Relaxed structures from a DFT study of NH2 adsorbed on α-cristobalite SiO2(101) with 4.9 Si-CH3 per nm²

They can include metastable forms and reference structures, such as a clean host or a free molecule. Learned potentials proposed many of the starting structures, and made any amorphous part.

A slab (C8H34NO56Si32, net moment 1 μB), relaxed in r2SCAN+rVV10 with the first 40 atoms held:
131
Lattice="12.8567 0 0 -2.0524 12.6918 0 0 0 26" pbc="T T F"
H 7.08 2.814 5
H 3.353 5.987 5
H -0.375 9.16 5
H 8.755 12.333 5
H 1.73 0.184 5.474
H 10.859 3.357 5.474
H 7.132 6.53 5.474
H 3.405 9.703 5.474
O 5.86 1.102 6.332
O 2.133 4.275 6.332
O 11.262 7.448 6.332
O 7.535 10.621 6.332
Si 6.589 2.542 6.355
Si 2.862 5.715 6.355
Si -0.866 8.888 6.355
Si 8.264 12.061 6.355
Si 2.254 0.294 6.843
O 9.267 0.518 6.773
Si 11.383 3.467 6.843
O 5.539 3.691 6.773
Si 7.656 6.64 6.843
O 1.812 6.864 6.773
Si 3.929 9.813 6.843
O 10.941 10.037 6.773
O 0 2.816 6.898
O 9.129 5.989 6.898
O 5.402 9.162 6.898
O 1.675 12.335 6.898
Si 5.232 0.017 7.345
O 2.383 1.84 7.29
Si 1.505 3.19 7.345
O 11.512 5.013 7.29
Si 10.634 6.363 7.345
O 7.785 8.186 7.29
Si 6.907 9.536 7.345
O 4.058 11.358 7.29
O 7.806 2.577 7.414
O 4.078 5.75 7.414
O 0.351 8.923 7.414
O 9.48 12.096 7.414
Si 9.103 1.721 7.84
Si 5.376 4.893 7.842
Si 1.648 8.065 7.842
Si 10.778 11.239 7.841
O 10.409 2.672 7.866
O 6.68 5.846 7.864
O 2.953 9.018 7.865
O -0.774 12.191 7.865
O 5.274 0.632 8.842
O 1.549 3.806 8.841
O 10.676 6.981 8.84
O 6.95 10.152 8.842
O 8.893 1.123 9.322
O 5.169 4.292 9.322
O 1.436 7.467 9.322
O 10.564 10.639 9.32
Si 4.739 0.364 10.34
Si 1.014 3.538 10.339
Si 10.143 6.707 10.338
Si 6.417 9.879 10.339
O 0.257 2.112 10.362
O 9.39 5.28 10.357
O 5.659 8.456 10.363
O 1.935 11.628 10.368
O 11.004 0.595 10.835
Si 9.545 1.282 10.787
O 3.709 1.529 10.767
O 7.28 3.765 10.834
Si 5.817 4.446 10.793
O -0.019 4.703 10.762
O 3.547 6.936 10.824
Si 2.084 7.617 10.793
O 9.111 7.873 10.765
O -0.179 10.109 10.822
Si -1.642 10.792 10.789
O 5.385 11.047 10.764
O 9.693 2.828 11.234
O 5.968 6 11.221
O 2.239 9.17 11.225
O -1.485 12.344 11.218
Si 12.499 0.983 11.348
Si 5.037 7.326 11.347
Si 1.309 10.498 11.348
O 5.955 0.396 11.411
O 2.224 3.566 11.415
Si 8.768 4.164 11.361
O 11.356 6.742 11.411
O 7.627 9.912 11.415
O 8.574 0.524 11.839
O 4.841 3.701 11.839
O 1.114 6.869 11.842
O 10.243 10.048 11.839
Si 5.218 12.242 11.848
Si 3.546 2.726 11.855
Si -0.185 5.895 11.855
Si 8.948 9.068 11.854
C 12.438 1.544 13.105
C 8.704 4.753 13.104
C 4.958 7.898 13.099
C 1.227 11.068 13.101
H 7.815 5.372 13.248
H 4.142 8.613 13.214
H 0.393 11.763 13.221
H 11.594 2.221 13.258
H 0.487 2.07 13.411
H 9.573 5.357 13.368
H 5.878 8.384 13.426
H 2.134 11.579 13.423
C 3.381 2.088 13.575
C -0.363 5.251 13.57
C 8.78 8.436 13.575
C 5.059 11.617 13.574
H 2.586 1.349 13.671
H 11.678 4.535 13.665
H 7.996 7.685 13.667
H 4.249 10.896 13.682
H 12.306 0.686 13.769
H 8.656 3.911 13.798
H 4.762 7.054 13.765
H 1.055 10.22 13.769
H 9.229 1.083 13.861
H 4.317 1.617 13.881
H 0.561 4.753 13.872
H 9.72 7.979 13.891
H 5.986 11.121 13.873
H 3.176 2.905 14.27
H -0.545 6.069 14.271
H 8.558 9.253 14.265
H 4.876 12.44 14.268
N 9.444 1.593 14.728
H 9.927 0.894 15.303

A slab (C8H34NO56Si32, net moment 1 μB), relaxed in r2SCAN+rVV10 with the first 40 atoms held:
131
Lattice="12.8567 0 0 -2.0524 12.6918 0 0 0 26" pbc="T T F"
H 7.08 2.814 5
H 3.353 5.987 5
H -0.375 9.16 5
H 8.755 12.333 5
H 1.73 0.184 5.474
H 10.859 3.357 5.474
H 7.132 6.53 5.474
H 3.405 9.703 5.474
O 5.86 1.102 6.332
O 2.133 4.275 6.332
O 11.262 7.448 6.332
O 7.535 10.621 6.332
Si 6.589 2.542 6.355
Si 2.862 5.715 6.355
Si -0.866 8.888 6.355
Si 8.264 12.061 6.355
Si 2.254 0.294 6.843
O 9.267 0.518 6.773
Si 11.383 3.467 6.843
O 5.539 3.691 6.773
Si 7.656 6.64 6.843
O 1.812 6.864 6.773
Si 3.929 9.813 6.843
O 10.941 10.037 6.773
O 0 2.816 6.898
O 9.129 5.989 6.898
O 5.402 9.162 6.898
O 1.675 12.335 6.898
Si 5.232 0.017 7.345
O 2.383 1.84 7.29
Si 1.505 3.19 7.345
O 11.512 5.013 7.29
Si 10.634 6.363 7.345
O 7.785 8.186 7.29
Si 6.907 9.536 7.345
O 4.058 11.358 7.29
O 7.806 2.577 7.414
O 4.078 5.75 7.414
O 0.351 8.923 7.414
O 9.48 12.096 7.414
Si 9.103 1.72 7.842
Si 5.376 4.893 7.841
Si 1.648 8.066 7.841
Si 10.778 11.239 7.841
O 10.409 2.672 7.866
O 6.68 5.846 7.865
O 2.954 9.018 7.865
O -0.774 12.192 7.865
O 5.275 0.632 8.842
O 1.546 3.805 8.841
O 10.676 6.989 8.838
O 6.954 10.148 8.841
O 8.888 1.132 9.327
O 5.172 4.29 9.323
O 1.434 7.466 9.321
O 10.565 10.64 9.321
Si 4.744 0.359 10.341
Si 1.019 3.532 10.341
O 9.402 5.265 10.328
Si 10.143 6.701 10.333
Si 6.417 9.874 10.337
O 0.274 2.102 10.371
O 5.66 8.45 10.362
O 1.941 11.624 10.367
O 11.004 0.598 10.819
Si 9.539 1.272 10.796
O 3.712 1.523 10.767
Si 5.816 4.448 10.793
O -0.018 4.691 10.77
O 3.545 6.933 10.82
Si 2.083 7.616 10.791
O 9.101 7.85 10.78
O -0.176 10.11 10.819
Si -1.641 10.785 10.791
O 5.384 11.042 10.751
O 7.282 3.772 10.853
O 5.961 5.997 11.228
O 2.239 9.166 11.226
O -1.494 12.336 11.232
O 9.681 2.818 11.259
Si 5.032 7.327 11.349
O 5.961 0.393 11.411
Si 12.494 0.978 11.352
O 2.239 3.574 11.406
Si 8.78 4.17 11.351
O 11.354 6.729 11.408
O 7.629 9.905 11.41
Si 1.312 10.497 11.351
O 8.572 0.509 11.842
O 4.856 3.682 11.845
O 1.113 6.866 11.838
O 10.247 10.026 11.833
Si 3.544 2.716 11.858
Si -0.184 5.89 11.856
Si 8.945 9.059 11.858
Si 5.218 12.223 11.852
C 12.403 1.55 13.103
C 8.747 4.824 13.078
C 4.951 7.89 13.103
C 1.229 11.067 13.102
H 11.585 2.265 13.212
H 7.852 5.434 13.218
H 4.113 8.577 13.232
H 0.401 11.769 13.22
H 6.357 2.768 13.341
H 9.611 5.456 13.289
H 0.461 2.038 13.438
H 5.857 8.405 13.425
H 2.14 11.57 13.43
H 7.705 1.92 13.513
C 3.36 2.083 13.574
C -0.358 5.26 13.576
C 8.771 8.454 13.587
H 4.249 10.822 13.63
C 5.04 11.569 13.561
H 2.549 1.36 13.657
H 11.679 4.55 13.68
H 7.976 7.718 13.698
H 12.202 0.707 13.769
H 8.722 4.027 13.824
H 4.789 7.037 13.766
H 1.048 10.221 13.769
H 4.28 1.595 13.903
H 0.563 4.757 13.879
H 9.705 7.991 13.913
H 5.975 11.095 13.872
N 6.898 2.258 14.052
H 3.159 2.903 14.268
H -0.531 6.084 14.271
H 8.561 9.288 14.261
H 4.817 12.372 14.267

A slab (C8H34NO56Si32, net moment 1 μB), relaxed in r2SCAN+rVV10 with the first 40 atoms held:
131
Lattice="12.8567 0 0 -2.0524 12.6918 0 0 0 26" pbc="T T F"
H 7.08 2.814 5
H 3.353 5.987 5
H -0.375 9.16 5
H 8.755 12.333 5
H 1.73 0.184 5.474
H 10.859 3.357 5.474
H 7.132 6.53 5.474
H 3.405 9.703 5.474
O 5.86 1.102 6.332
O 2.133 4.275 6.332
O 11.262 7.448 6.332
O 7.535 10.621 6.332
Si 6.589 2.542 6.355
Si 2.862 5.715 6.355
Si -0.866 8.888 6.355
Si 8.264 12.061 6.355
Si 2.254 0.294 6.843
O 9.267 0.518 6.773
Si 11.383 3.467 6.843
O 5.539 3.691 6.773
Si 7.656 6.64 6.843
O 1.812 6.864 6.773
Si 3.929 9.813 6.843
O 10.941 10.037 6.773
O 0 2.816 6.898
O 9.129 5.989 6.898
O 5.402 9.162 6.898
O 1.675 12.335 6.898
Si 5.232 0.017 7.345
O 2.383 1.84 7.29
Si 1.505 3.19 7.345
O 11.512 5.013 7.29
Si 10.634 6.363 7.345
O 7.785 8.186 7.29
Si 6.907 9.536 7.345
O 4.058 11.358 7.29
O 7.806 2.577 7.414
O 4.078 5.75 7.414
O 0.351 8.923 7.414
O 9.48 12.096 7.414
Si 9.103 1.719 7.843
Si 5.376 4.892 7.841
Si 1.65 8.067 7.84
Si 10.777 11.238 7.844
O 10.408 2.672 7.865
O 6.68 5.846 7.866
O 2.955 9.019 7.865
O -0.774 12.19 7.865
O 5.273 0.629 8.843
O 1.54 3.803 8.843
O 10.667 6.98 8.842
O 6.964 10.171 8.827
O 8.889 1.123 9.325
O 5.16 4.298 9.323
O 1.453 7.471 9.324
O 10.563 10.641 9.325
Si 4.73 0.373 10.341
Si 1.01 3.539 10.344
Si 10.132 6.71 10.342
O 5.669 8.468 10.317
Si 6.417 9.907 10.317
O 0.26 2.111 10.385
O 9.387 5.278 10.366
O 1.906 11.649 10.371
O 5.372 11.065 10.714
O 10.995 0.594 10.835
Si 9.529 1.269 10.801
O 3.713 1.555 10.754
O 7.271 3.764 10.829
Si 5.809 4.442 10.793
O -0.023 4.707 10.764
Si 2.078 7.645 10.801
O 9.092 7.868 10.771
O -0.19 10.111 10.838
Si -1.655 10.788 10.801
O 3.549 6.964 10.868
O 9.682 2.82 11.238
O 5.973 6.004 11.212
O 2.232 9.194 11.227
O -1.504 12.339 11.237
Si 5.064 7.348 11.324
O 5.939 0.391 11.42
Si 12.483 0.982 11.364
O 2.229 3.589 11.41
Si 8.762 4.154 11.355
O 11.348 6.745 11.412
O 7.623 9.939 11.39
Si 1.295 10.518 11.36
O 8.553 0.516 11.843
O 1.109 6.878 11.835
O 10.233 10.029 11.845
Si 5.205 12.228 11.84
Si 3.538 2.731 11.863
O 4.835 3.715 11.851
Si -0.192 5.9 11.856
Si 8.921 9.073 11.852
H 2.905 5.614 13.005
C 12.402 1.549 13.117
C 8.685 4.736 13.102
C 1.225 11.076 13.116
H 11.551 2.222 13.244
H 7.941 5.53 13.196
H 0.4 11.779 13.249
H 0.442 2.083 13.434
H 2.142 11.572 13.437
H 9.639 5.13 13.453
H 4.288 10.692 13.524
C 5.033 11.491 13.518
C 3.357 2.09 13.574
C -0.344 5.271 13.578
H 7.729 7.894 13.645
C 8.662 8.456 13.565
H 2.557 1.355 13.659
H 11.768 4.479 13.665
H 12.256 0.698 13.786
H 8.39 3.917 13.761
H 1.05 10.222 13.774
H 5.988 11.055 13.821
H 4.287 1.614 13.893
H 0.618 4.873 13.912
H 4.249 5.462 13.894
H 9.482 7.807 13.88
N 3.252 5.635 13.957
H 3.418 7.796 13.99
H 3.145 2.923 14.249
H -0.625 6.078 14.259
H 8.608 9.294 14.263
H 4.749 12.234 14.265
C 2.995 6.946 14.549
H 1.918 7.101 14.621
H 3.403 6.974 15.56

A slab (C8H34NO56Si32, net moment 1 μB), relaxed in r2SCAN+rVV10 with the first 40 atoms held:
131
Lattice="12.8567 0 0 -2.0524 12.6918 0 0 0 26" pbc="T T F"
H 7.08 2.814 5
H 3.353 5.987 5
H -0.375 9.16 5
H 8.755 12.333 5
H 1.73 0.184 5.474
H 10.859 3.357 5.474
H 7.132 6.53 5.474
H 3.405 9.703 5.474
O 5.86 1.102 6.332
O 2.133 4.275 6.332
O 11.262 7.448 6.332
O 7.535 10.621 6.332
Si 6.589 2.542 6.355
Si 2.862 5.715 6.355
Si -0.866 8.888 6.355
Si 8.264 12.061 6.355
Si 2.254 0.294 6.843
O 9.267 0.518 6.773
Si 11.383 3.467 6.843
O 5.539 3.691 6.773
Si 7.656 6.64 6.843
O 1.812 6.864 6.773
Si 3.929 9.813 6.843
O 10.941 10.037 6.773
O 0 2.816 6.898
O 9.129 5.989 6.898
O 5.402 9.162 6.898
O 1.675 12.335 6.898
Si 5.232 0.017 7.345
O 2.383 1.84 7.29
Si 1.505 3.19 7.345
O 11.512 5.013 7.29
Si 10.634 6.363 7.345
O 7.785 8.186 7.29
Si 6.907 9.536 7.345
O 4.058 11.358 7.29
O 7.806 2.577 7.414
O 4.078 5.75 7.414
O 0.351 8.923 7.414
O 9.48 12.096 7.414
Si 9.105 1.72 7.841
Si 5.375 4.893 7.841
Si 1.648 8.066 7.841
Si 10.778 11.239 7.841
O 10.408 2.674 7.865
O 6.681 5.845 7.865
O 2.954 9.018 7.865
O -0.774 12.191 7.865
O 5.272 0.632 8.841
O 1.545 3.807 8.841
O 10.676 6.977 8.841
O 6.95 10.149 8.843
O 8.906 1.121 9.324
O 5.162 4.294 9.32
O 1.436 7.468 9.321
O 10.561 10.643 9.321
Si 4.727 0.363 10.336
O 0.23 2.117 10.345
Si 0.999 3.538 10.335
Si 10.136 6.717 10.339
Si 6.417 9.886 10.343
O 9.374 5.294 10.37
O 5.66 8.462 10.376
O 1.919 11.63 10.359
O 9.108 7.89 10.75
Si 9.532 1.286 10.801
O 3.697 1.532 10.756
O 7.267 3.764 10.83
Si 5.804 4.449 10.792
O -0.027 4.708 10.761
O 3.546 6.943 10.828
Si 2.082 7.623 10.792
O -0.189 10.11 10.826
Si -1.649 10.796 10.792
O 5.387 11.059 10.757
O 10.99 0.592 10.888
O 9.688 2.837 11.229
O 5.962 6 11.224
O 2.233 9.176 11.222
O -1.492 12.351 11.217
Si 1.3 10.502 11.348
O 5.934 0.393 11.414
Si 12.499 0.993 11.355
O 2.204 3.555 11.417
Si 8.754 4.164 11.354
O 11.347 6.746 11.413
Si 5.035 7.33 11.356
O 7.627 9.925 11.42
O 8.544 0.543 11.842
O 4.825 3.704 11.835
O 1.109 6.875 11.838
O 10.231 10.058 11.842
Si 3.533 2.722 11.851
Si -0.19 5.903 11.852
Si 8.944 9.067 11.861
Si 5.202 12.245 11.851
H 8.411 11.834 13.049
C 12.485 1.586 13.104
C 8.672 4.726 13.108
C 4.954 7.893 13.11
C 1.22 11.074 13.1
H 7.85 5.434 13.228
H 4.123 8.59 13.233
H 0.384 11.765 13.221
H 0.51 2.179 13.347
H 11.608 2.216 13.272
H 9.586 5.22 13.439
H 5.864 8.398 13.437
H 2.127 11.587 13.421
C 3.379 2.081 13.569
C -0.362 5.267 13.571
C 8.782 8.412 13.569
H 4.221 10.87 13.648
C 5.03 11.596 13.565
H 2.58 1.348 13.674
H 11.701 4.526 13.662
H 7.971 7.691 13.664
H 12.438 0.745 13.801
H 8.481 3.878 13.769
H 4.778 7.043 13.773
H 1.051 10.226 13.768
H 4.315 1.602 13.865
H 0.573 4.798 13.886
H 9.71 7.913 13.856
H 5.954 11.101 13.878
N 8.345 11.862 14.074
H 9.979 0.095 14.234
H 3.187 2.898 14.268
H -0.575 6.085 14.263
H 8.608 9.236 14.265
H 4.832 12.408 14.269

A slab (C8H34NO56Si32, net moment 1 μB), relaxed in r2SCAN+rVV10 with the first 40 atoms held:
131
Lattice="12.8567 0 0 -2.0524 12.6918 0 0 0 26" pbc="T T F"
H 7.08 2.814 5
H 3.353 5.987 5
H -0.375 9.16 5
H 8.755 12.333 5
H 1.73 0.184 5.474
H 10.859 3.357 5.474
H 7.132 6.53 5.474
H 3.405 9.703 5.474
O 5.86 1.102 6.332
O 2.133 4.275 6.332
O 11.262 7.448 6.332
O 7.535 10.621 6.332
Si 6.589 2.542 6.355
Si 2.862 5.715 6.355
Si -0.866 8.888 6.355
Si 8.264 12.061 6.355
Si 2.254 0.294 6.843
O 9.267 0.518 6.773
Si 11.383 3.467 6.843
O 5.539 3.691 6.773
Si 7.656 6.64 6.843
O 1.812 6.864 6.773
Si 3.929 9.813 6.843
O 10.941 10.037 6.773
O 0 2.816 6.898
O 9.129 5.989 6.898
O 5.402 9.162 6.898
O 1.675 12.335 6.898
Si 5.232 0.017 7.345
O 2.383 1.84 7.29
Si 1.505 3.19 7.345
O 11.512 5.013 7.29
Si 10.634 6.363 7.345
O 7.785 8.186 7.29
Si 6.907 9.536 7.345
O 4.058 11.358 7.29
O 7.806 2.577 7.414
O 4.078 5.75 7.414
O 0.351 8.923 7.414
O 9.48 12.096 7.414
Si 9.103 1.72 7.841
Si 5.376 4.893 7.841
Si 1.65 8.066 7.841
Si 10.777 11.239 7.841
O 10.408 2.672 7.865
O 6.68 5.846 7.865
O 2.954 9.019 7.865
O -0.774 12.191 7.865
O 5.275 0.63 8.841
O 1.548 3.803 8.843
O 10.673 6.979 8.841
O 6.948 10.153 8.841
O 8.891 1.122 9.322
O 5.159 4.297 9.321
O 1.451 7.467 9.324
O 10.564 10.64 9.32
Si 4.734 0.371 10.339
Si 1.015 3.541 10.343
Si 10.129 6.71 10.336
O 5.633 8.464 10.346
Si 6.402 9.885 10.335
O 0.258 2.117 10.377
O 9.373 5.285 10.361
O 1.92 11.64 10.371
O 3.707 1.546 10.748
O 11.001 0.598 10.829
Si 9.537 1.278 10.793
O 7.266 3.764 10.826
Si 5.806 4.45 10.792
O -0.015 4.714 10.757
Si 2.078 7.632 10.801
O 9.099 7.879 10.756
O -0.188 10.11 10.83
Si -1.65 10.795 10.792
O 5.376 11.055 10.761
O 3.536 6.938 10.886
O 9.688 2.831 11.223
O 5.963 6.006 11.216
O 2.234 9.183 11.229
O -1.492 12.347 11.223
Si 8.755 4.157 11.349
O 5.945 0.401 11.413
Si 12.49 0.985 11.356
O 2.225 3.579 11.421
O 11.337 6.741 11.413
Si 5.045 7.339 11.355
O 7.607 9.903 11.417
Si 1.299 10.51 11.354
O 8.563 0.53 11.839
O 4.829 3.714 11.842
O 1.091 6.89 11.843
O 10.228 10.05 11.835
Si 3.542 2.721 11.86
Si -0.2 5.9 11.851
Si 8.936 9.069 11.851
Si 5.212 12.249 11.852
H 3.008 5.475 13.049
C 12.412 1.546 13.111
C 8.673 4.727 13.101
C 5.03 7.931 13.104
C 1.217 11.07 13.109
H 11.578 2.239 13.238
H 7.835 5.416 13.223
H 0.394 11.777 13.23
H 5.911 8.525 13.348
H 4.152 8.559 13.274
H 0.464 2.055 13.435
H 9.578 5.243 13.423
H 2.131 11.564 13.44
C 3.382 2.064 13.567
H 11.675 4.524 13.646
C -0.374 5.252 13.565
C 8.78 8.428 13.569
C 5.041 11.612 13.571
H 2.571 1.342 13.661
H 7.983 7.692 13.672
H 4.247 10.871 13.662
H 12.242 0.694 13.775
H 8.507 3.878 13.768
H 4.985 7.089 13.8
H 1.027 10.221 13.769
H 4.31 1.565 13.853
H 0.55 4.761 13.881
H 9.717 7.952 13.867
H 5.976 11.143 13.885
N 2.941 5.512 14.074
H 2.531 6.441 14.227
H 3.208 2.885 14.265
H -0.578 6.064 14.267
H 8.584 9.244 14.268
H 4.828 12.429 14.263
